Relaxed surfaces of Ta2Ga5Al (P21)

Miller indices refer to the conventional cell with roughly a = 9.1 Å, b = 5.3 Å, c = 5.1 Å, beta = 93.5°. A slab's termination, or an adsorbate's site, needn't be the most stable one. Unless it was free, the lattice is the bulk crystal's, which may come from another functional.

A (100) slab with C added as an adsorbate (2 Al, 1 C, 10 Ga and 4 Ta atoms), relaxed in r2SCAN+rVV10 with the first 8 atoms held:
17
Lattice="5.074 0 0 0 5.3463 0 0 0 21.7318" pbc="T T F"
Ga 2.1 2.65 5.849
Ga 4.63 1.27 6.186
Ga 4.615 4.069 6.171
Ta 2.049 5.329 6.337
Ta 0.698 2.678 8.41
Ga 0.624 0.008 8.527
Al 3.212 1.339 8.461
Ga 3.21 3.99 8.469
Ga 1.835 1.331 10.749
Ga 4.449 2.711 10.688
Ta 4.376 0.032 10.836
Al 1.864 4.036 10.808
Ta 3.035 2.477 12.969
Ga 0.369 3.877 13.019
Ga 0.372 1.285 13.164
Ga 2.945 4.993 13.643
C 2.048 1.301 14.17

A (100) slab with C added as an adsorbate (2 Al, 1 C, 10 Ga and 4 Ta atoms), relaxed in r2SCAN+rVV10 with the first 8 atoms held:
17
Lattice="5.074 0 0 0 5.3463 0 0 0 21.7318" pbc="T T F"
Ga 2.1 2.65 5.849
Ga 4.63 1.27 6.186
Ga 4.615 4.069 6.171
Ta 2.049 5.329 6.337
Ta 0.698 2.678 8.41
Ga 0.624 0.008 8.527
Al 3.212 1.339 8.461
Ga 3.21 3.99 8.469
Ga 1.883 1.315 10.684
Ta 4.371 0.021 10.82
Ga 4.48 2.705 10.763
Al 1.847 4.037 10.777
Ga 0.591 1.26 12.955
Ta 3.02 2.682 12.968
Ga 0.573 3.94 13.184
Ga 3.08 0.163 13.741
C 3.947 3.837 14.228

A (100) slab with C added as an adsorbate (2 Al, 1 C, 10 Ga and 4 Ta atoms), relaxed in r2SCAN+rVV10 with the first 8 atoms held:
17
Lattice="5.074 0 0 0 5.3463 0 0 0 21.7318" pbc="T T F"
Ga 2.1 2.65 5.849
Ga 4.63 1.27 6.186
Ga 4.615 4.069 6.171
Ta 2.049 5.329 6.337
Ta 0.698 2.678 8.41
Ga 0.624 0.008 8.527
Al 3.212 1.339 8.461
Ga 3.21 3.99 8.469
Ga 4.452 2.653 10.695
Al 1.833 4.004 10.749
Ga 1.886 1.301 10.807
Ta 4.382 5.324 10.831
Ga 0.381 1.468 13.01
Ta 3.024 2.844 12.983
Ga 0.383 4.069 13.128
Ga 2.93 0.357 13.738
C 2.048 4.03 14.184

A (100) slab (2 Al, 10 Ga and 4 Ta atoms), relaxed in r2SCAN+rVV10 with the first 8 atoms held:
16
Lattice="5.074 0 0 0 5.3463 0 0 0 21.7318" pbc="T T F"
Ga 2.1 2.65 5.849
Ga 4.63 1.27 6.186
Ga 4.615 4.069 6.171
Ta 2.049 5.329 6.337
Ta 0.698 2.678 8.41
Ga 0.624 0.008 8.527
Al 3.212 1.339 8.461
Ga 3.21 3.99 8.469
Ga 4.448 2.679 10.704
Ta 4.377 0.004 10.821
Ga 1.863 1.315 10.758
Al 1.863 4.009 10.768
Ta 3.026 2.652 12.897
Ga 0.444 3.942 13.04
Ga 0.463 1.392 13.06
Ga 2.973 5.321 13.381
